Relaxed surfaces of BaCaTi2O6 (Fm-3m)

Miller indices refer to the conventional cell with roughly a = 7.8 Å. A slab's termination, or an adsorbate's site, needn't be the most stable one. Unless it was free, the lattice is the bulk crystal's, which may come from another functional.

A (211) slab (5 Ba, 5 Ca, 30 O and 10 Ti atoms), relaxed in r2SCAN with the first 14 atoms held:
50
Lattice="5.5553 0 0 0 13.6075 0 0 0 23.8183" pbc="T T F"
O 1.389 4.536 9.859
O 4.166 4.536 9.859
O 1.389 11.34 9.859
O 4.166 11.34 9.859
O 0 2.268 10.661
Ca 2.778 2.268 10.661
Ti 2.778 5.67 10.661
O 0 9.072 10.661
Ba 2.778 9.072 10.661
Ti 2.778 12.474 10.661
O 1.389 0 11.463
O 4.166 0 11.463
O 1.389 6.804 11.463
O 4.166 6.804 11.463
O 2.68 7.113 6.228
O 2.801 13.575 6.456
Ba 2.806 4.752 7.187
Ti 2.784 1.239 7.638
Ti 2.601 8.069 7.63
O 0.328 11.346 7.566
Ca 2.623 11.605 7.589
O 0.009 4.863 7.672
O 1.375 2.339 8.035
O 4.191 2.339 8.035
O 3.751 9.507 7.988
O 0.929 8.637 8.192
Ti 5.447 10.177 8.809
Ti 0 3.56 8.886
O 2.951 6.815 8.985
O 2.775 0.108 9.115
Ba 5.55 0.077 9.055
Ca 5.537 6.753 9.431
Ca 5.537 11.396 11.893
O 2.776 4.43 12.208
Ba 5.55 4.46 12.266
O 2.952 11.329 12.337
Ti 0 0.978 12.435
Ti 5.446 7.968 12.514
O 0.926 9.509 13.131
O 1.377 2.197 13.285
O 4.192 2.198 13.287
O 3.749 8.635 13.335
O 0.009 13.282 13.649
Ti 2.784 3.297 13.684
Ca 2.622 6.538 13.733
Ti 2.599 10.075 13.692
O 0.328 6.798 13.756
Ba 2.807 13.393 14.134
O 2.798 4.567 14.867
O 2.68 11.03 15.093

A (211) slab (5 Ba, 5 Ca, 30 O and 10 Ti atoms), relaxed in r2SCAN with the first 12 atoms held:
50
Lattice="5.5553 0 0 0 13.6075 0 0 0 23.8183" pbc="T T F"
O 2.68 7.113 6.227
O 2.801 13.575 6.455
Ba 2.806 4.752 7.185
Ti 2.784 1.239 7.636
Ti 2.601 8.069 7.628
O 0.328 11.346 7.564
Ca 2.623 11.605 7.587
O 0.009 4.863 7.671
O 1.375 2.339 8.034
O 4.191 2.339 8.034
O 3.751 9.507 7.986
O 0.929 8.637 8.191
Ti 5.385 10.205 8.807
Ti 5.548 3.559 8.861
O 3.066 6.801 8.948
Ba 5.532 0.073 9.038
O 2.707 0.116 9.104
Ca 5.473 6.791 9.408
O 1.486 4.534 9.761
O 4.199 11.452 9.781
O 4.18 4.419 9.908
O 1.457 11.304 9.944
Ca 2.581 2.321 10.589
Ti 2.754 5.636 10.573
O 5.301 9.001 10.623
Ba 2.639 9.073 10.636
O 0.286 2.232 10.71
Ti 2.762 12.506 10.718
O 1.446 6.783 11.269
O 4.133 0.102 11.377
O 4.164 6.649 11.536
O 1.426 13.491 11.527
Ca 5.491 11.434 11.888
O 2.68 4.367 12.166
Ba 5.519 4.451 12.276
O 3.089 11.319 12.348
Ti 5.532 0.995 12.43
Ti 5.362 7.968 12.461
O 0.943 9.526 12.976
O 4.204 2.198 13.257
O 3.744 8.596 13.341
O 1.37 2.12 13.389
Ca 2.654 6.489 13.646
Ti 2.59 10.061 13.648
O 5.49 13.252 13.602
Ti 2.77 3.27 13.656
O 0.406 6.812 13.65
Ba 2.784 13.385 14.151
O 2.858 4.556 14.82
O 2.572 10.992 15.064

A (211) slab with H added as an adsorbate (5 Ba, 5 Ca, 1 H, 30 O and 10 Ti atoms, net moment 1 μB), relaxed in r2SCAN with the first 12 atoms held:
51
Lattice="5.5553 0 0 0 13.6075 0 0 0 23.8183" pbc="T T F"
O 2.68 7.113 6.227
O 2.801 13.575 6.455
Ba 2.806 4.752 7.185
Ti 2.784 1.239 7.636
Ti 2.601 8.069 7.628
O 0.328 11.346 7.564
Ca 2.623 11.605 7.587
O 0.009 4.863 7.671
O 1.375 2.339 8.034
O 4.191 2.339 8.034
O 3.751 9.507 7.986
O 0.929 8.637 8.191
Ti 5.379 10.206 8.783
Ti 5.535 3.554 8.866
O 3.065 6.825 8.945
Ba 0.006 0.074 9.036
O 2.733 0.115 9.114
Ca 5.493 6.69 9.334
O 1.313 4.67 9.827
O 4.204 11.425 9.757
O 4.084 4.295 9.886
O 1.457 11.325 9.984
Ti 2.75 5.586 10.592
Ba 2.656 9.063 10.621
Ca 2.685 2.206 10.687
O 5.289 9.017 10.659
Ti 2.814 12.489 10.731
O 0.355 2.194 10.76
O 4.261 0.015 11.334
O 4.162 6.631 11.544
O 1.335 6.903 11.466
O 1.577 13.552 11.605
Ca 5.526 11.439 11.921
O 2.611 4.338 12.201
Ti 5.481 7.967 12.249
Ba 5.499 4.392 12.257
O 3.137 11.288 12.338
Ti 0.025 0.993 12.447
O 1.012 9.468 12.967
O 4.096 2.121 13.098
O 3.825 8.564 13.347
O 1.288 2.164 13.546
Ca 2.737 6.481 13.562
Ti 2.673 10.006 13.64
O 5.523 13.225 13.606
Ti 2.763 3.267 13.686
O 0.433 6.732 13.888
Ba 2.789 13.342 14.166
H 0.067 6.986 14.741
O 3.105 4.574 14.794
O 2.656 10.933 15.067

A (211) slab with H added as an adsorbate (5 Ba, 5 Ca, 1 H, 30 O and 10 Ti atoms, net moment 1 μB), relaxed in r2SCAN with the first 12 atoms held:
51
Lattice="5.5553 0 0 0 13.6075 0 0 0 23.8183" pbc="T T F"
O 2.68 7.113 6.227
O 2.801 13.575 6.455
Ba 2.806 4.752 7.185
Ti 2.784 1.239 7.636
Ti 2.601 8.069 7.628
O 0.328 11.346 7.564
Ca 2.623 11.605 7.587
O 0.009 4.863 7.671
O 1.375 2.339 8.034
O 4.191 2.339 8.034
O 3.751 9.507 7.986
O 0.929 8.637 8.191
Ti 0.006 3.568 8.837
Ti 5.385 10.213 8.8
O 3.071 6.786 8.94
Ba 5.546 0.035 9.018
O 2.723 0.193 9.18
Ca 5.452 6.822 9.4
O 4.191 11.434 9.731
O 1.497 4.488 9.76
O 4.177 4.363 9.931
O 1.436 11.29 9.938
Ca 2.678 2.475 10.484
Ti 2.734 5.665 10.589
Ba 2.631 9.072 10.642
O 5.283 9.01 10.663
Ti 2.785 12.475 10.732
O 0.317 2.167 10.761
O 1.408 6.787 11.211
O 4.135 6.648 11.53
O 4.257 13.548 11.529
O 1.386 13.424 11.744
Ca 5.47 11.317 11.782
O 2.606 4.433 12.179
Ti 0.045 1.058 12.276
Ba 5.489 4.483 12.309
O 3.111 11.226 12.376
Ti 5.357 7.978 12.486
O 4.11 2.22 13.038
O 0.929 9.502 13
O 3.75 8.549 13.387
O 1.278 2.198 13.483
Ti 2.75 3.272 13.625
O 0.433 6.788 13.637
Ca 2.682 6.464 13.695
Ti 2.588 10.029 13.689
Ba 2.767 13.366 14.098
O 5.468 13.53 14.07
H 5.54 0.588 14.764
O 3.028 4.526 14.807
O 2.558 10.991 15.086

A (211) slab with H added as an adsorbate (5 Ba, 5 Ca, 1 H, 30 O and 10 Ti atoms, net moment 1 μB), relaxed in r2SCAN with the first 12 atoms held:
51
Lattice="5.5553 0 0 0 13.6075 0 0 0 23.8183" pbc="T T F"
O 2.68 7.113 6.227
O 2.801 13.575 6.455
Ba 2.806 4.752 7.185
Ti 2.784 1.239 7.636
Ti 2.601 8.069 7.628
O 0.328 11.346 7.564
Ca 2.623 11.605 7.587
O 0.009 4.863 7.671
O 1.375 2.339 8.034
O 4.191 2.339 8.034
O 3.751 9.507 7.986
O 0.929 8.637 8.191
Ti 5.346 10.178 8.795
Ti 0.007 3.579 8.868
O 3.067 6.814 8.94
Ba 5.549 0.052 8.974
O 2.747 0.156 9.136
Ca 5.491 6.811 9.415
O 4.159 11.444 9.726
O 1.395 4.492 9.831
O 4.115 4.346 9.935
O 1.452 11.432 10.04
Ca 2.576 2.354 10.496
Ti 2.783 5.632 10.596
Ba 2.655 9.098 10.627
O 5.325 9.097 10.584
Ti 2.818 12.523 10.727
O 0.299 2.171 10.77
O 1.449 6.845 11.313
O 4.413 13.52 11.346
O 4.236 6.682 11.538
O 1.738 0.112 11.65
Ca 5.487 11.328 11.892
Ba 5.542 4.416 12.239
O 2.692 4.427 12.308
Ti 0.071 0.922 12.374
O 3.112 11.314 12.36
Ti 5.451 7.888 12.461
O 1.016 9.47 12.987
O 4.132 2.109 13.178
O 3.812 8.613 13.342
Ca 2.7 6.572 13.505
O 1.333 2.237 13.589
O 0.083 13.22 13.616
Ti 2.806 3.207 13.667
O 0.445 6.756 13.705
Ti 2.645 10.042 13.661
Ba 2.82 13.336 14.162
O 3.085 4.665 14.945
O 2.642 10.96 15.096
H 3.314 4.627 15.875

A (211) slab with H added as an adsorbate (5 Ba, 5 Ca, 1 H, 30 O and 10 Ti atoms, net moment 1 μB), relaxed in r2SCAN with the first 12 atoms held:
51
Lattice="5.5553 0 0 0 13.6075 0 0 0 23.8183" pbc="T T F"
O 2.68 7.113 6.227
O 2.801 13.575 6.455
Ba 2.806 4.752 7.185
Ti 2.784 1.239 7.636
Ti 2.601 8.069 7.628
O 0.328 11.346 7.564
Ca 2.623 11.605 7.587
O 0.009 4.863 7.671
O 1.375 2.339 8.034
O 4.191 2.339 8.034
O 3.751 9.507 7.986
O 0.929 8.637 8.191
Ti 5.38 10.189 8.806
Ti 0 3.579 8.867
O 3.065 6.804 8.942
Ba 5.546 0.077 9.041
O 2.726 0.134 9.128
Ca 5.482 6.769 9.391
O 1.433 4.52 9.792
O 4.198 11.458 9.777
O 4.138 4.365 9.909
O 1.481 11.332 9.959
Ca 2.6 2.439 10.504
Ti 2.77 5.665 10.587
Ba 2.661 9.081 10.63
O 5.319 9.072 10.611
Ti 2.798 12.526 10.694
O 0.311 2.178 10.769
O 1.416 6.835 11.262
O 4.205 0.024 11.417
O 4.158 6.651 11.534
O 1.5 13.486 11.59
Ca 5.523 11.431 11.875
O 2.672 4.383 12.188
Ba 5.533 4.442 12.267
Ti 0.028 1.001 12.441
Ti 5.465 7.879 12.395
O 3.139 11.289 12.426
O 1.018 9.581 13.037
O 4.195 2.172 13.246
O 3.705 8.634 13.386
O 1.373 2.137 13.468
Ca 2.695 6.476 13.631
O 5.548 13.256 13.648
Ti 2.79 3.283 13.667
O 0.454 6.779 13.687
Ti 2.635 10.029 13.656
Ba 2.824 13.469 14.038
O 2.941 4.553 14.842
O 2.672 10.974 15.305
H 3.121 10.671 16.097

A (211) slab with H added as an adsorbate (5 Ba, 5 Ca, 1 H, 30 O and 10 Ti atoms, net moment 1 μB), relaxed in r2SCAN with the first 12 atoms held:
51
Lattice="5.5553 0 0 0 13.6075 0 0 0 23.8183" pbc="T T F"
O 2.68 7.113 6.227
O 2.801 13.575 6.455
Ba 2.806 4.752 7.185
Ti 2.784 1.239 7.636
Ti 2.601 8.069 7.628
O 0.328 11.346 7.564
Ca 2.623 11.605 7.587
O 0.009 4.863 7.671
O 1.375 2.339 8.034
O 4.191 2.339 8.034
O 3.751 9.507 7.986
O 0.929 8.637 8.191
Ti 5.383 10.211 8.78
Ti 5.536 3.554 8.87
O 3.059 6.822 8.947
Ba 5.554 0.072 9.045
O 2.729 0.112 9.114
Ca 5.494 6.691 9.337
O 1.33 4.636 9.831
O 4.206 11.42 9.761
O 4.094 4.301 9.883
O 1.456 11.309 9.973
Ca 2.65 2.263 10.643
Ti 2.756 5.591 10.598
Ba 2.654 9.065 10.621
O 5.284 9 10.671
Ti 2.808 12.491 10.732
O 0.334 2.19 10.752
O 4.245 0.005 11.355
O 1.328 6.894 11.471
O 4.16 6.621 11.553
O 1.545 13.527 11.592
Ca 5.525 11.442 11.921
O 2.627 4.324 12.199
Ba 5.503 4.389 12.267
Ti 5.475 7.963 12.256
O 3.13 11.279 12.341
Ti 0.024 0.984 12.456
O 1.007 9.459 12.975
O 4.127 2.118 13.147
O 3.822 8.557 13.348
O 1.304 2.143 13.519
Ca 2.729 6.47 13.569
Ti 2.669 10 13.642
O 5.529 13.214 13.613
Ti 2.771 3.253 13.686
O 0.423 6.728 13.89
Ba 2.8 13.333 14.164
H 0.074 6.991 14.747
O 3.071 4.563 14.801
O 2.657 10.926 15.069

A (211) slab with H added as an adsorbate (5 Ba, 5 Ca, 1 H, 30 O and 10 Ti atoms, net moment 1 μB), relaxed in r2SCAN with the first 12 atoms held:
51
Lattice="5.5553 0 0 0 13.6075 0 0 0 23.8183" pbc="T T F"
O 2.68 7.113 6.227
O 2.801 13.575 6.455
Ba 2.806 4.752 7.185
Ti 2.784 1.239 7.636
Ti 2.601 8.069 7.628
O 0.328 11.346 7.564
Ca 2.623 11.605 7.587
O 0.009 4.863 7.671
O 1.375 2.339 8.034
O 4.191 2.339 8.034
O 3.751 9.507 7.986
O 0.929 8.637 8.191
Ti 5.38 10.221 8.788
Ti 5.547 3.556 8.868
Ba 0 0.079 9.041
O 3.052 6.815 8.965
O 2.736 0.118 9.114
Ca 5.511 6.686 9.368
O 1.374 4.609 9.797
O 4.219 11.425 9.769
O 4.09 4.36 9.879
O 1.47 11.326 9.978
Ca 2.616 2.351 10.554
Ti 2.766 5.63 10.575
Ba 2.649 9.091 10.643
O 0.316 2.228 10.725
O 5.31 8.996 10.655
Ti 2.812 12.516 10.742
O 4.255 0.034 11.357
O 1.406 6.833 11.408
O 4.179 6.621 11.532
O 1.539 13.549 11.587
Ca 5.54 11.472 11.938
O 2.651 4.351 12.154
Ba 5.52 4.42 12.249
Ti 5.439 7.998 12.257
O 3.153 11.326 12.346
Ti 0.024 1.007 12.446
O 1.034 9.537 12.97
O 4.156 2.164 13.171
O 3.822 8.596 13.354
O 1.325 2.182 13.489
Ca 2.732 6.517 13.524
O 5.536 13.268 13.624
Ti 2.784 3.284 13.656
Ti 2.675 10.051 13.654
O 0.43 6.738 13.843
Ba 2.8 13.378 14.174
H 0.091 6.99 14.706
O 3.03 4.605 14.768
O 2.647 10.995 15.077
